Relaxed structures from a DFT study of these cases:
- a 2-atom Ta cluster on Mo(110)
- a single Ta adatom on Mo(110)
- a 3-atom Ta cluster on Mo(110)
- a 4-atom Ta cluster on Mo(110)
- a 5-atom Ta cluster on Mo(110)
- a 6-atom Ta cluster on Mo(110)

They can include metastable forms and reference structures, such as a clean host or a free molecule. Learned potentials proposed many of the starting structures, and made any amorphous part.

A slab (Mo96Ta6), relaxed in PBEsol with the first 48 atoms held:
102
Lattice="10.8412 -7.6659 0 7.2275 10.2212 0 0 0 25.0901" pbc="T T F"
Mo 7.227 -5.111 1.991
Mo 9.938 -5.111 1.991
Mo 3.614 -2.555 1.991
Mo 6.324 -2.555 1.991
Mo 9.034 -2.555 1.991
Mo 11.745 -2.555 1.991
Mo 0 0 1.991
Mo 2.71 0 1.991
Mo 5.42 0 1.991
Mo 8.13 0 1.991
Mo 10.841 0 1.991
Mo 13.552 0 1.991
Mo 1.807 2.555 1.991
Mo 4.517 2.555 1.991
Mo 7.227 2.555 1.991
Mo 9.937 2.555 1.991
Mo 12.649 2.555 1.991
Mo 15.359 2.555 1.991
Mo 3.614 5.111 1.991
Mo 6.324 5.111 1.991
Mo 9.035 5.111 1.991
Mo 11.745 5.111 1.991
Mo 5.42 7.666 1.991
Mo 8.13 7.666 1.991
Mo 9.034 -6.388 4.205
Mo 5.42 -3.833 4.205
Mo 8.13 -3.833 4.205
Mo 10.841 -3.833 4.205
Mo 1.807 -1.277 4.205
Mo 4.517 -1.277 4.205
Mo 7.227 -1.278 4.205
Mo 9.938 -1.278 4.205
Mo 12.649 -1.277 4.205
Mo 0.903 1.277 4.205
Mo 3.614 1.277 4.205
Mo 6.324 1.277 4.205
Mo 9.034 1.277 4.205
Mo 11.745 1.277 4.205
Mo 14.455 1.277 4.205
Mo 2.71 3.833 4.205
Mo 5.42 3.833 4.205
Mo 8.13 3.833 4.205
Mo 10.841 3.833 4.205
Mo 13.552 3.833 4.205
Mo 4.517 6.388 4.205
Mo 7.227 6.388 4.205
Mo 9.938 6.388 4.205
Mo 6.324 8.944 4.205
Mo 7.222 -5.105 6.413
Mo 9.944 -5.094 6.4
Mo 12.648 -5.1 6.4
Mo 6.323 -2.543 6.422
Mo 9.046 -2.539 6.418
Mo 11.759 -2.541 6.427
Mo 2.715 -0.006 6.413
Mo 5.423 0.003 6.421
Mo 8.127 0 6.419
Mo 10.829 0.006 6.433
Mo 13.54 -0.01 6.427
Mo 16.248 -0.015 6.427
Mo 12.639 2.541 6.408
Mo 15.359 2.544 6.4
Mo 4.526 2.57 6.408
Mo 7.231 2.552 6.418
Mo 9.935 2.558 6.418
Mo 3.625 5.12 6.428
Mo 6.336 5.104 6.433
Mo 9.038 5.111 6.419
Mo 11.743 5.108 6.421
Mo 8.119 7.65 6.419
Mo 10.842 7.654 6.422
Mo 7.221 10.205 6.4
Mo 12.637 -1.253 8.537
Mo 9.032 1.297 8.547
Mo 11.723 1.311 8.545
Mo 5.443 3.8 8.546
Mo 8.133 3.814 8.547
Mo 4.529 6.364 8.537
Mo 9.043 -6.375 8.59
Mo 5.375 -3.794 8.604
Mo 8.101 -3.8 8.619
Mo 10.835 -3.787 8.63
Mo 4.563 -1.317 8.604
Mo 7.211 -1.258 8.573
Mo 9.913 -1.262 8.553
Mo 0.895 1.265 8.59
Mo 3.626 1.286 8.628
Mo 6.34 1.262 8.553
Mo 14.445 1.276 8.561
Mo 2.72 3.834 8.561
Mo 10.825 3.849 8.553
Mo 13.539 3.825 8.628
Mo 7.253 6.373 8.553
Mo 9.954 6.368 8.573
Mo 6.33 8.898 8.63
Mo 9.065 8.911 8.619
Ta 2.778 -0.006 10.607
Ta 1.807 2.544 10.629
Ta 15.358 2.567 10.629
Ta 14.387 5.116 10.607
Ta 9.863 -5.103 10.703
Ta 0.075 -0.008 10.703

A slab (Mo96Ta6), relaxed in RPBE with the first 48 atoms held:
102
Lattice="10.9981 -7.7769 0 7.3321 10.3691 0 0 0 25.4533" pbc="T T F"
Mo 7.332 -5.185 2.02
Mo 10.081 -5.185 2.02
Mo 3.667 -2.592 2.02
Mo 6.416 -2.592 2.02
Mo 9.165 -2.592 2.02
Mo 11.915 -2.592 2.02
Mo 0 0 2.02
Mo 2.749 0 2.02
Mo 5.499 0 2.02
Mo 8.248 0 2.02
Mo 10.998 0 2.02
Mo 13.748 0 2.02
Mo 1.833 2.592 2.02
Mo 4.583 2.592 2.02
Mo 7.332 2.592 2.02
Mo 10.081 2.592 2.02
Mo 12.832 2.592 2.02
Mo 15.581 2.592 2.02
Mo 3.667 5.185 2.02
Mo 6.416 5.185 2.02
Mo 9.165 5.185 2.02
Mo 11.915 5.185 2.02
Mo 5.499 7.777 2.02
Mo 8.248 7.777 2.02
Mo 9.165 -6.481 4.265
Mo 5.499 -3.889 4.265
Mo 8.248 -3.889 4.265
Mo 10.998 -3.889 4.265
Mo 1.833 -1.296 4.265
Mo 4.583 -1.296 4.265
Mo 7.332 -1.296 4.265
Mo 10.081 -1.296 4.265
Mo 12.832 -1.296 4.265
Mo 0.916 1.296 4.265
Mo 3.667 1.296 4.265
Mo 6.416 1.296 4.265
Mo 9.165 1.296 4.265
Mo 11.915 1.296 4.265
Mo 14.664 1.296 4.265
Mo 2.749 3.889 4.265
Mo 5.499 3.889 4.265
Mo 8.248 3.889 4.265
Mo 10.998 3.889 4.265
Mo 13.748 3.889 4.265
Mo 4.583 6.48 4.265
Mo 7.332 6.48 4.265
Mo 10.081 6.48 4.265
Mo 6.416 9.073 4.265
Mo 7.331 -5.179 6.516
Mo 10.059 -5.181 6.532
Mo 3.672 -2.591 6.516
Mo 6.42 -2.585 6.512
Mo 9.159 -2.588 6.527
Mo 11.906 -2.615 6.491
Mo 0.006 0.008 6.513
Mo 2.76 -0.02 6.532
Mo 5.505 -0.004 6.527
Mo 8.255 0.009 6.52
Mo 10.977 0.003 6.505
Mo 13.763 -0.001 6.503
Mo 1.807 2.555 6.481
Mo 4.564 2.576 6.491
Mo 7.342 2.574 6.505
Mo 10.086 2.598 6.52
Mo 12.834 2.61 6.517
Mo 15.585 2.598 6.523
Mo 3.668 5.187 6.49
Mo 6.409 5.198 6.503
Mo 9.181 5.194 6.517
Mo 11.916 5.187 6.513
Mo 5.492 7.766 6.526
Mo 8.252 7.783 6.523
Mo 0.908 1.284 8.64
Mo 9.147 -6.452 8.667
Mo 5.51 -3.873 8.662
Mo 8.243 -3.868 8.689
Mo 10.96 -3.862 8.711
Mo 1.866 -1.303 8.667
Mo 4.603 -1.295 8.689
Mo 7.341 -1.284 8.664
Mo 10.082 -1.295 8.72
Mo 12.782 -1.246 8.663
Mo 3.703 1.269 8.712
Mo 6.416 1.297 8.72
Mo 9.18 1.318 8.693
Mo 11.904 1.365 8.722
Mo 2.684 3.796 8.668
Mo 5.562 3.859 8.663
Mo 8.317 3.902 8.722
Mo 11.008 3.903 8.7
Mo 13.731 3.901 8.685
Mo 10.099 6.47 8.685
Mo 6.41 9.066 8.668
Mo 14.653 1.326 8.754
Mo 7.364 6.48 8.754
Mo 4.52 6.392 8.887
Ta 13.616 0.036 10.816
Ta 6.493 5.073 10.816
Ta 5.535 7.827 10.811
Ta 12.86 -2.698 10.852
Ta 4.168 3.449 10.852
Ta 4.162 5.886 12.064

A slab (Mo96Ta6), relaxed in PBEsol with the first 48 atoms held:
102
Lattice="10.8412 -7.6659 0 7.2275 10.2212 0 0 0 25.0901" pbc="T T F"
Mo 7.227 -5.111 1.991
Mo 9.938 -5.111 1.991
Mo 3.614 -2.555 1.991
Mo 6.324 -2.555 1.991
Mo 9.034 -2.555 1.991
Mo 11.745 -2.555 1.991
Mo 0 0 1.991
Mo 2.71 0 1.991
Mo 5.42 0 1.991
Mo 8.13 0 1.991
Mo 10.841 0 1.991
Mo 13.552 0 1.991
Mo 1.807 2.555 1.991
Mo 4.517 2.555 1.991
Mo 7.227 2.555 1.991
Mo 9.937 2.555 1.991
Mo 12.649 2.555 1.991
Mo 15.359 2.555 1.991
Mo 3.614 5.111 1.991
Mo 6.324 5.111 1.991
Mo 9.035 5.111 1.991
Mo 11.745 5.111 1.991
Mo 5.42 7.666 1.991
Mo 8.13 7.666 1.991
Mo 9.034 -6.388 4.205
Mo 5.42 -3.833 4.205
Mo 8.13 -3.833 4.205
Mo 10.841 -3.833 4.205
Mo 1.807 -1.277 4.205
Mo 4.517 -1.277 4.205
Mo 7.227 -1.278 4.205
Mo 9.938 -1.278 4.205
Mo 12.649 -1.277 4.205
Mo 0.903 1.277 4.205
Mo 3.614 1.277 4.205
Mo 6.324 1.277 4.205
Mo 9.034 1.277 4.205
Mo 11.745 1.277 4.205
Mo 14.455 1.277 4.205
Mo 2.71 3.833 4.205
Mo 5.42 3.833 4.205
Mo 8.13 3.833 4.205
Mo 10.841 3.833 4.205
Mo 13.552 3.833 4.205
Mo 4.517 6.388 4.205
Mo 7.227 6.388 4.205
Mo 9.938 6.388 4.205
Mo 6.324 8.944 4.205
Mo 7.227 -5.105 6.42
Mo 9.917 -5.107 6.438
Mo 3.62 -2.554 6.42
Mo 11.736 -2.576 6.395
Mo 6.329 -2.549 6.415
Mo 9.028 -2.55 6.43
Mo 0.004 0.006 6.42
Mo 2.721 -0.018 6.438
Mo 5.428 -0.004 6.431
Mo 8.137 0.009 6.424
Mo 10.819 0.006 6.408
Mo 13.564 0.001 6.408
Mo 1.781 2.519 6.385
Mo 4.501 2.541 6.395
Mo 7.241 2.537 6.408
Mo 9.943 2.563 6.424
Mo 12.651 2.573 6.42
Mo 15.361 2.559 6.428
Mo 3.616 5.114 6.395
Mo 6.321 5.123 6.408
Mo 9.05 5.119 6.42
Mo 11.746 5.113 6.417
Mo 5.412 7.653 6.43
Mo 8.133 7.67 6.428
Mo 9.016 -6.358 8.548
Mo 5.431 -3.818 8.539
Mo 1.841 -1.285 8.548
Mo 7.235 -1.268 8.543
Mo 12.594 -1.229 8.526
Mo 0.896 1.267 8.522
Mo 2.644 3.739 8.533
Mo 5.485 3.798 8.526
Mo 6.322 8.941 8.545
Mo 8.125 -3.813 8.567
Mo 10.802 -3.807 8.591
Mo 4.538 -1.276 8.567
Mo 9.936 -1.276 8.599
Mo 3.651 1.249 8.591
Mo 6.327 1.276 8.599
Mo 9.046 1.294 8.571
Mo 11.729 1.347 8.597
Mo 14.446 1.308 8.625
Mo 8.201 3.841 8.598
Mo 10.853 3.849 8.578
Mo 13.535 3.849 8.563
Mo 7.259 6.39 8.625
Mo 9.958 6.378 8.563
Mo 4.449 6.292 8.751
Ta 13.419 0.037 10.647
Ta 6.403 4.998 10.647
Ta 5.459 7.72 10.644
Ta 12.681 -2.656 10.685
Ta 4.111 3.405 10.685
Ta 4.109 5.811 11.87
